Relaxed structures from a DFT study of Al on Ga's site at the threading mixed (a+c) dislocation in GaN (P63mc)

They can include metastable forms and reference structures, such as a clean host or a free molecule. Learned potentials proposed many of the starting structures, and made any amorphous part.

The defect in the dipole's cell (AlGa335N336, charge -2), relaxed in r2SCAN:
672
Lattice="19.2073 -19.3712 2.4399 18.9034 19.3712 -3.2153 0 0 10.3674" pbc="T T T"
N 16.956 11.998 -1.871
N 21.714 9.216 -1.771
N 20.172 11.985 -1.758
N 23.339 11.995 -1.792
N 15.483 14.848 -1.819
N 18.732 14.77 -1.662
Ga 13.676 10.171 -1.566
N 21.923 14.762 -1.638
Ga 28.046 7.45 -1.501
Ga 26.453 10.164 -1.367
N 20.629 17.535 -1.435
N 17.455 17.574 -1.445
Ga 16.891 10.119 -1.281
Ga 15.335 12.95 -1.326
Ga 24.916 7.425 -1.195
Ga 23.3 10.159 -1.176
Ga 24.939 12.915 -1.184
Ga 26.626 4.717 -1.119
Ga 18.547 7.349 -1.135
Ga 21.76 7.388 -1.078
Ga 20.114 10.132 -1.147
Ga 18.571 12.898 -1.131
Ga 21.773 12.906 -1.09
Ga 17.156 15.698 -1.004
Ga 20.349 4.611 -0.897
Ga 23.52 4.647 -0.928
Ga 20.359 15.67 -0.941
Ga 28.593 2.088 -0.79
Ga 25.466 1.911 -0.686
Ga 19.081 18.45 -0.716
Ga 35.331 0.969 -0.63
Ga 32.2 1.263 -0.617
Ga 19.151 1.818 -0.601
Ga 22.311 1.863 -0.618
Ga 30.313 -0.516 -0.489
N 32.568 4.786 -0.369
Ga 21.065 -0.93 -0.281
Ga 24.226 -0.891 -0.313
Ga 27.363 -0.81 -0.334
N 7.058 4.642 -0.295
Ga 12.854 0.552 -0.13
Ga 34.168 3.783 -0.113
N 10.313 4.583 -0.144
N 8.847 7.402 -0.08
N 31.271 -4.41 0.036
Ga 26.212 -3.634 0.025
Ga 9.877 0.843 0.015
Ga 3.563 0.916 0.045
Ga 6.727 0.911 0.028
N 10.515 10.216 0.085
Ga 29.483 -3.567 0.224
N 12.102 7.342 0.193
Ga 16.794 -3.799 0.328
Ga 5.434 3.694 0.253
Ga 8.637 3.667 0.311
N 13.636 4.446 0.332
N 29.56 4.798 0.275
Ga 7.205 6.471 0.44
N 27.985 7.471 0.439
N 13.722 10.185 0.408
Ga 11.897 3.593 0.517
Ga 10.421 6.419 0.614
N 15.332 7.282 0.578
N 26.409 10.184 0.577
N 15.379 12.971 0.644
Ga 31.267 -6.276 0.702
N 12.209 -4.767 0.734
Ga 31.193 4.06 0.717
N 16.92 10.123 0.685
Ga 15.399 -6.584 0.843
N 26.601 4.692 0.823
N 18.571 7.329 0.829
N 24.897 7.419 0.752
Ga 12.077 9.213 0.848
N 20.119 10.135 0.81
N 23.282 10.167 0.774
N 18.577 12.917 0.829
N 24.897 12.945 0.765
N 10.646 -7.434 0.89
Ga 29.611 6.602 0.891
N 21.766 7.375 0.876
N 21.753 12.928 0.864
N 33.484 -1.648 0.998
N 17.165 4.498 0.955
N 23.536 4.623 1.023
Ga 13.659 6.291 0.983
N 17.142 15.729 0.957
N 20.329 15.704 1.015
Ga 13.845 -9.268 1.08
N 20.385 4.58 1.062
Ga 28.021 9.274 1.066
Ga 13.692 12.059 1.061
N 7.553 -7.387 1.238
Ga 13.85 -4.037 1.193
N 28.648 2.009 1.16
Ga 15.274 9.171 1.178
N 19.044 18.494 1.238
Ga 12.28 -6.577 1.342
N 9.226 -4.666 1.267
Ga 33.142 -3.53 1.257
N 35.355 1.032 1.329
N 32.233 1.348 1.322
N 22.346 1.83 1.34
N 25.503 1.874 1.273
Ga 26.506 6.533 1.321
Ga 24.88 9.25 1.346
Ga 16.932 11.98 1.345
N 30.297 -0.529 1.436
N 16.036 1.606 1.382
N 19.185 1.77 1.359
Ga 28.2 3.837 1.413
Ga 16.951 6.395 1.412
Ga 18.509 9.198 1.404
Ga 23.34 11.992 1.441
Ga 15.459 14.798 1.402
Ga 10.695 -9.237 1.506
N 6.159 -4.609 1.493
Ga 23.374 6.479 1.527
Ga 21.717 9.225 1.459
Ga 20.156 11.976 1.468
N 11.196 -1.985 1.56
N 24.25 -0.927 1.642
N 27.377 -0.852 1.615
Ga 20.192 6.449 1.558
Ga 18.705 14.743 1.561
Ga 21.903 14.745 1.591
N 8.051 -1.853 1.677
N 14.759 -1.383 1.711
N 17.914 -1.074 1.739
N 21.091 -0.972 1.676
Ga 35.142 -0.854 1.742
Ga 15.676 3.479 1.651
Ga 25.145 3.732 1.691
Ga 9.166 -6.503 1.782
N 4.891 -1.834 1.754
N 12.838 0.569 1.802
Ga 18.837 3.647 1.767
Ga 22.011 3.695 1.782
N 34.143 3.869 1.821
Ga 17.43 17.533 1.78
Ga 20.601 17.51 1.792
Ga 10.833 -3.823 1.851
Ga 32.116 -0.582 1.884
N 19.879 -3.758 2.031
N 23.035 -3.715 1.952
N 26.24 -3.673 1.987
N 3.588 0.94 2
N 6.748 0.936 1.982
N 9.888 0.876 1.966
Ga 27.159 1.032 1.992
Ga 30.353 1.461 2.025
N 23.058 -14.725 2.117
Ga 7.766 -3.71 2.131
Ga 17.688 0.813 2.131
Ga 20.818 0.905 2.095
Ga 23.979 0.948 2.056
Ga 33.847 2.014 2.13
N 19.895 -14.721 2.191
N 24.819 -11.967 2.244
N 21.623 -6.49 2.195
N 24.815 -6.458 2.172
N 29.504 -3.555 2.166
N 5.456 3.717 2.211
N 21.625 -11.98 2.27
N 23.265 -9.225 2.26
N 26.48 -9.194 2.312
N 28.054 -6.394 2.317
N 16.773 -3.889 2.266
Ga 4.628 -3.693 2.25
Ga 29.051 -1.671 2.35
Ga 14.66 0.572 2.265
N 8.663 3.696 2.273
N 16.781 -14.655 2.388
N 18.473 -11.968 2.436
N 20.092 -9.247 2.364
N 18.475 -6.541 2.382
Ga 22.724 -1.842 2.394
Ga 25.888 -1.792 2.383
Ga 12.87 -1.386 2.404
Ga 9.7 -1.002 2.377
Ga 6.516 -0.932 2.443
N 7.224 6.489 2.401
Ga 19.603 -18.455 2.522
Ga 16.394 -2.04 2.546
Ga 19.564 -1.891 2.454
Ga 3.343 -0.926 2.483
N 11.926 3.592 2.472
N 31.07 3.765 2.538
N 16.938 -9.257 2.627
N 10.455 6.436 2.581
Ga 21.47 -15.686 2.721
N 31.342 -6.287 2.685
Ga 21.497 -4.624 2.698
Ga 24.673 -4.583 2.67
Ga 11.557 1.706 2.694
Ga 2.04 1.845 2.729
Ga 5.207 1.849 2.702
Ga 8.38 1.818 2.709
Ga 18.333 -15.679 2.839
Ga 23.22 -12.908 2.848
N 15.335 -11.934 2.76
Ga 23.24 -7.371 2.846
N 15.342 -6.565 2.782
Ga 27.934 -4.491 2.792
N 29.548 6.541 2.83
N 12.114 9.208 2.82
Ga 20.061 -12.92 2.943
Ga 21.697 -10.154 2.939
Ga 24.874 -10.124 2.906
Ga 26.445 -7.324 2.895
Ga 18.391 -4.685 2.869
Ga 7.089 4.615 2.927
Ga 32.673 4.687 2.878
Ga 28.083 -10.108 3.023
N 13.787 -9.24 3.02
Ga 20.09 -7.41 2.958
N 13.73 -3.79 3.017
N 13.734 6.314 2.959
N 27.973 9.245 3.008
N 13.718 12.073 3.037
Ga 18.553 -10.163 3.124
Ga 29.682 -7.265 3.127
Ga 10.345 4.536 3.073
Ga 8.848 7.383 3.137
Ga 16.938 -12.886 3.183
N 12.205 -11.893 3.209
Ga 16.97 -7.441 3.245
N 33.131 -3.525 3.209
N 15.31 9.176 3.151
N 12.215 -6.529 3.282
Ga 15.32 -4.725 3.34
Ga 31.369 -4.423 3.347
N 26.452 6.489 3.265
N 24.855 9.234 3.293
Ga 10.49 10.201 3.297
N 16.958 11.996 3.312
N 10.638 -9.206 3.447
N 28.102 3.745 3.351
N 16.985 6.375 3.379
Ga 12.079 7.305 3.405
N 18.529 9.195 3.366
N 21.714 9.215 3.412
N 20.173 11.985 3.426
N 23.34 11.995 3.392
N 15.49 14.846 3.372
Ga 15.414 -10.143 3.456
Ga 29.705 4.745 3.52
N 20.187 6.425 3.515
N 23.343 6.448 3.478
N 18.733 14.769 3.523
N 21.924 14.762 3.546
Ga 13.831 -12.804 3.603
N 15.566 3.506 3.574
N 25.079 3.679 3.637
Ga 13.751 4.429 3.599
Ga 13.678 10.168 3.619
Ga 13.841 -7.444 3.679
N 9.106 -6.464 3.726
N 35.112 -0.811 3.695
N 18.789 3.614 3.723
N 21.962 3.651 3.735
Ga 28.046 7.45 3.683
N 20.629 17.535 3.749
N 17.457 17.573 3.739
N 10.737 -3.742 3.786
N 32.09 -0.564 3.82
Ga 15.294 7.29 3.789
Ga 26.453 10.164 3.817
Ga 12.267 -10.107 3.877
Ga 16.892 10.118 3.904
Ga 15.34 12.948 3.861
Ga 12.354 -4.727 3.98
N 20.766 0.855 4.048
N 23.916 0.893 4.012
N 27.092 0.974 3.952
N 30.291 1.354 3.964
Ga 18.548 7.349 4.049
Ga 24.916 7.425 3.989
Ga 20.114 10.132 4.037
Ga 23.3 10.159 4.008
Ga 24.939 12.915 4
Ga 10.71 -7.415 4.134
N 7.7 -3.663 4.077
N 17.634 0.779 4.079
N 33.842 2.095 4.078
Ga 26.626 4.717 4.065
Ga 21.76 7.388 4.106
Ga 18.572 12.898 4.053
Ga 21.774 12.906 4.094
N 4.58 -3.655 4.202
Ga 33.47 -1.731 4.224
N 14.627 0.547 4.198
Ga 17.101 4.551 4.169
Ga 17.155 15.697 4.18
Ga 20.359 15.67 4.243
N 22.674 -1.894 4.348
N 25.839 -1.848 4.338
N 28.978 -1.758 4.307
N 12.822 -1.32 4.34
N 9.64 -0.956 4.336
Ga 20.349 4.611 4.286
Ga 23.52 4.646 4.256
N 19.514 -1.945 4.408
N 3.295 -0.884 4.437
N 6.458 -0.887 4.399
Ga 28.595 2.088 4.394
N 19.627 -18.421 4.478
Ga 7.578 -7.386 4.479
Ga 9.256 -4.69 4.511
N 16.393 -2.117 4.496
Ga 25.467 1.91 4.498
Ga 19.082 18.449 4.468
N 21.448 -4.666 4.65
N 24.645 -4.618 4.63
Ga 35.335 0.973 4.555
Ga 32.202 1.266 4.567
Ga 15.996 1.718 4.602
Ga 19.151 1.818 4.583
Ga 22.312 1.862 4.566
N 21.487 -15.662 4.674
Ga 6.153 -4.624 4.729
Ga 30.318 -0.517 4.692
N 11.492 1.778 4.652
N 1.993 1.887 4.682
N 5.161 1.888 4.657
N 8.335 1.863 4.665
N 18.34 -15.642 4.788
N 23.227 -12.892 4.802
N 23.219 -7.387 4.801
N 18.317 -4.743 4.814
N 27.924 -4.543 4.766
Ga 11.149 -2.067 4.793
N 32.568 4.786 4.815
N 20.053 -12.902 4.892
N 21.681 -10.151 4.89
N 24.876 -10.121 4.864
N 20.046 -7.43 4.905
N 26.445 -7.341 4.859
Ga 8.023 -1.884 4.903
Ga 14.734 -1.284 4.949
Ga 21.066 -0.93 4.903
Ga 24.228 -0.892 4.871
Ga 27.37 -0.813 4.85
N 7.059 4.643 4.888
N 28.104 -10.109 4.989
Ga 4.865 -1.856 4.982
Ga 17.89 -0.999 4.961
N 10.313 4.583 5.04
N 16.91 -12.861 5.125
N 18.518 -10.162 5.069
N 29.716 -7.283 5.102
Ga 12.854 0.552 5.054
Ga 34.168 3.785 5.071
N 8.848 7.403 5.103
Ga 18.09 -17.507 5.242
N 16.902 -7.471 5.187
Ga 23.016 -3.679 5.179
Ga 26.22 -3.633 5.208
Ga 9.878 0.843 5.199
Ga 3.564 0.917 5.228
Ga 6.728 0.911 5.212
Ga 23.099 -14.752 5.347
N 15.205 -4.813 5.278
N 31.315 -4.392 5.292
Ga 19.866 -3.712 5.264
N 10.517 10.22 5.268
Ga 19.949 -14.757 5.426
N 15.359 -10.159 5.397
Ga 21.626 -6.462 5.427
Ga 24.803 -6.431 5.398
Ga 29.503 -3.565 5.435
Ga 5.434 3.695 5.437
N 12.102 7.343 5.377
N 13.766 -12.84 5.543
Ga 21.659 -11.991 5.503
Ga 24.836 -11.976 5.47
Ga 23.276 -9.215 5.49
Ga 26.474 -9.189 5.535
Ga 28.025 -6.377 5.535
Ga 16.795 -3.799 5.512
Ga 8.637 3.668 5.495
N 13.636 4.446 5.516
N 29.56 4.797 5.459
Ga 16.857 -14.708 5.629
Ga 20.12 -9.238 5.601
N 13.767 -7.479 5.619
Ga 18.497 -6.509 5.622
Ga 7.206 6.471 5.624
N 27.985 7.471 5.623
N 13.72 10.189 5.591
Ga 18.526 -11.987 5.676
Ga 11.897 3.593 5.701
N 12.205 -10.135 5.817
Ga 10.422 6.42 5.798
N 15.331 7.284 5.762
N 26.409 10.184 5.761
N 15.377 12.971 5.827
Ga 16.986 -9.266 5.869
Ga 31.278 -6.287 5.909
N 12.21 -4.767 5.918
Ga 31.192 4.061 5.901
N 24.897 7.419 5.935
N 16.92 10.125 5.869
N 24.896 12.945 5.948
Ga 15.402 -11.971 6.001
Ga 15.399 -6.584 6.027
N 26.602 4.691 6.007
N 18.571 7.33 6.013
Ga 12.077 9.214 6.032
N 20.119 10.135 5.994
N 23.282 10.167 5.958
N 18.575 12.917 6.013
N 21.752 12.928 6.048
N 10.647 -7.434 6.073
N 17.165 4.499 6.138
Ga 29.61 6.601 6.075
N 21.766 7.375 6.06
N 17.128 15.727 6.141
N 33.489 -1.655 6.188
N 20.385 4.58 6.246
N 23.537 4.622 6.207
Ga 13.659 6.292 6.167
Ga 28.021 9.274 6.25
Ga 13.687 12.067 6.244
N 20.323 15.703 6.2
Ga 13.845 -9.268 6.264
N 28.65 2.007 6.344
N 7.553 -7.387 6.422
Ga 13.85 -4.037 6.376
Ga 33.122 -3.544 6.421
Ga 15.272 9.174 6.362
N 19.04 18.492 6.422
Ga 12.274 -11.932 6.452
Ga 12.28 -6.578 6.526
N 9.226 -4.666 6.451
N 35.356 1.031 6.514
N 32.233 1.345 6.506
N 19.186 1.77 6.543
N 22.347 1.829 6.523
N 25.505 1.872 6.457
Ga 26.506 6.533 6.505
Ga 24.88 9.25 6.53
Ga 16.929 11.982 6.53
N 30.3 -0.536 6.618
N 16.036 1.606 6.566
Ga 28.201 3.835 6.597
Ga 16.951 6.396 6.596
Ga 18.508 9.198 6.588
Ga 21.716 9.225 6.642
Ga 23.339 11.992 6.625
Ga 15.431 14.803 6.573
Ga 10.695 -9.237 6.689
N 6.159 -4.609 6.677
N 11.196 -1.985 6.744
Ga 20.192 6.449 6.742
Ga 23.374 6.479 6.711
Ga 20.155 11.977 6.652
Ga 18.697 14.744 6.743
N 24.253 -0.928 6.826
N 27.386 -0.86 6.8
Ga 15.676 3.479 6.834
Ga 21.9 14.745 6.775
N 8.051 -1.853 6.86
N 4.891 -1.835 6.937
N 14.759 -1.383 6.895
N 17.915 -1.074 6.923
N 21.092 -0.972 6.86
Ga 35.142 -0.857 6.926
Ga 25.146 3.731 6.874
Ga 9.166 -6.503 6.966
Ga 10.834 -3.823 7.035
N 12.839 0.569 6.985
Ga 18.837 3.648 6.95
Ga 22.012 3.695 6.965
N 34.143 3.868 7.004
Ga 17.425 17.531 6.963
Ga 20.598 17.51 6.976
N 23.039 -3.715 7.136
Ga 32.119 -0.584 7.066
N 9.888 0.876 7.15
N 18.044 -17.455 7.196
N 19.88 -3.758 7.215
N 26.25 -3.674 7.17
N 3.588 0.94 7.183
N 6.748 0.936 7.166
Ga 23.979 0.947 7.24
Ga 27.162 1.027 7.175
Ga 30.353 1.456 7.208
N 23.059 -14.724 7.301
Ga 7.766 -3.71 7.315
Ga 17.688 0.813 7.315
Ga 20.819 0.905 7.279
Ga 33.847 2.014 7.313
N 19.895 -14.72 7.375
N 24.819 -11.967 7.428
N 23.266 -9.224 7.444
N 21.624 -6.49 7.378
N 24.816 -6.458 7.355
N 16.774 -3.889 7.45
Ga 4.629 -3.693 7.434
N 29.559 -3.579 7.396
Ga 14.66 0.572 7.449
N 5.456 3.717 7.394
N 21.625 -11.979 7.453
N 20.092 -9.247 7.548
N 26.481 -9.194 7.496
N 28.056 -6.396 7.499
Ga 29.062 -1.681 7.54
N 8.663 3.696 7.457
N 16.782 -14.654 7.572
N 18.473 -11.968 7.62
N 18.475 -6.541 7.565
Ga 19.565 -1.891 7.637
Ga 22.726 -1.842 7.577
Ga 25.891 -1.793 7.567
Ga 12.87 -1.386 7.588
Ga 9.7 -1.002 7.561
Ga 6.516 -0.932 7.627
N 7.223 6.488 7.584
Ga 19.605 -18.454 7.706
Ga 16.395 -2.04 7.729
Ga 3.343 -0.926 7.667
N 11.927 3.591 7.656
N 31.07 3.765 7.722
N 16.938 -9.257 7.811
N 10.455 6.435 7.765
Ga 21.471 -15.686 7.904
N 15.335 -11.934 7.944
N 31.339 -6.25 7.891
Ga 21.498 -4.624 7.881
Ga 24.678 -4.583 7.854
Ga 11.557 1.705 7.878
Ga 2.04 1.845 7.912
Ga 5.207 1.849 7.886
Ga 8.38 1.818 7.892
Ga 18.334 -15.678 8.023
Ga 23.22 -12.908 8.032
Ga 23.241 -7.37 8.03
N 15.342 -6.565 7.965
Ga 27.941 -4.496 7.977
N 29.548 6.541 8.013
N 12.113 9.208 8.004
Ga 20.061 -12.92 8.126
Ga 21.697 -10.153 8.123
Ga 24.874 -10.124 8.09
Ga 20.091 -7.41 8.141
Ga 26.446 -7.324 8.079
Ga 18.392 -4.685 8.053
Ga 7.088 4.614 8.111
Ga 32.673 4.687 8.061
N 13.734 6.314 8.143
Ga 28.085 -10.107 8.207
N 13.787 -9.24 8.204
N 13.73 -3.79 8.2
N 27.973 9.245 8.191
N 13.715 12.075 8.218
Ga 18.553 -10.163 8.308
Ga 29.685 -7.261 8.312
Ga 10.345 4.536 8.256
Ga 8.847 7.382 8.32
N 15.309 9.177 8.334
Ga 16.938 -12.885 8.367
N 12.205 -11.893 8.392
Ga 16.97 -7.441 8.428
N 33.065 -3.561 8.377
N 26.451 6.49 8.449
N 12.215 -6.529 8.465
Ga 15.32 -4.725 8.523
Al 31.353 -4.427 8.521
N 28.102 3.745 8.535
N 18.528 9.196 8.55
N 24.854 9.234 8.476
Ga 10.487 10.199 8.481
Ga 15.414 -10.143 8.639
N 10.638 -9.206 8.631
N 16.984 6.376 8.562
Ga 12.079 7.305 8.589
Ga 29.705 4.745 8.704
N 20.186 6.425 8.699
N 23.343 6.448 8.662
Ga 13.831 -12.804 8.787
N 15.566 3.507 8.758
N 25.079 3.679 8.821
Ga 13.751 4.429 8.783
Ga 13.841 -7.444 8.863
N 9.106 -6.464 8.909
N 35.102 -0.819 8.878
N 18.789 3.615 8.907
N 21.961 3.652 8.919
N 10.737 -3.742 8.97
N 32.084 -0.567 9.002
Ga 15.293 7.291 8.973
Ga 12.267 -10.107 9.061
N 27.09 0.975 9.134
N 30.289 1.353 9.147
Ga 12.354 -4.726 9.164
N 20.765 0.855 9.232
N 23.915 0.893 9.195
Ga 10.71 -7.415 9.318
N 7.699 -3.663 9.261
N 17.634 0.779 9.263
N 33.84 2.094 9.261
N 4.579 -3.655 9.386
Ga 33.455 -1.745 9.399
N 14.627 0.547 9.382
Ga 17.101 4.552 9.353
N 22.672 -1.895 9.531
N 25.835 -1.848 9.521
N 28.97 -1.755 9.489
N 12.821 -1.32 9.523
N 9.639 -0.956 9.52
N 19.513 -1.945 9.592
N 3.293 -0.885 9.621
N 6.457 -0.888 9.582
N 19.627 -18.421 9.662
Ga 7.577 -7.386 9.663
Ga 9.256 -4.69 9.694
N 16.393 -2.117 9.68
N 21.445 -4.666 9.833
N 24.639 -4.62 9.813
Ga 15.996 1.719 9.786
N 11.492 1.778 9.836
N 5.16 1.888 9.84
N 8.335 1.863 9.849
N 21.487 -15.662 9.858
Ga 6.152 -4.624 9.912
N 27.901 -4.549 9.943
N 1.992 1.886 9.866
N 18.34 -15.642 9.972
N 23.226 -12.892 9.986
N 24.875 -10.122 10.048
N 23.217 -7.388 9.984
N 26.441 -7.343 10.043
N 18.316 -4.743 9.998
Ga 11.148 -2.067 9.977
N 20.053 -12.902 10.076
N 21.68 -10.152 10.074
N 20.045 -7.431 10.089
Ga 8.023 -1.884 10.087
Ga 14.734 -1.284 10.133
Ga 17.89 -0.999 10.145
N 28.102 -10.111 10.172
Ga 4.863 -1.856 10.166
N 16.91 -12.861 10.308
N 18.517 -10.162 10.253
N 29.706 -7.29 10.284
Ga 18.09 -17.508 10.426
N 16.902 -7.471 10.371
Ga 19.865 -3.712 10.448
Ga 23.012 -3.679 10.363
Ga 23.099 -14.753 10.53
N 15.204 -4.813 10.462
Ga 19.949 -14.757 10.609
N 15.359 -10.159 10.58
Ga 21.625 -6.462 10.611
Ga 24.801 -6.431 10.581
N 13.766 -12.839 10.727
Ga 21.659 -11.991 10.686
Ga 24.835 -11.977 10.654
Ga 23.275 -9.215 10.674
Ga 26.473 -9.191 10.718
Ga 28.02 -6.378 10.719
Ga 16.857 -14.708 10.813
Ga 20.12 -9.238 10.785
N 13.767 -7.479 10.803
Ga 18.497 -6.509 10.806
Ga 18.526 -11.987 10.859
N 12.205 -10.135 11
Ga 16.986 -9.266 11.053
Ga 15.402 -11.971 11.185
Ga 12.274 -11.932 11.635
N 18.042 -17.458 12.38
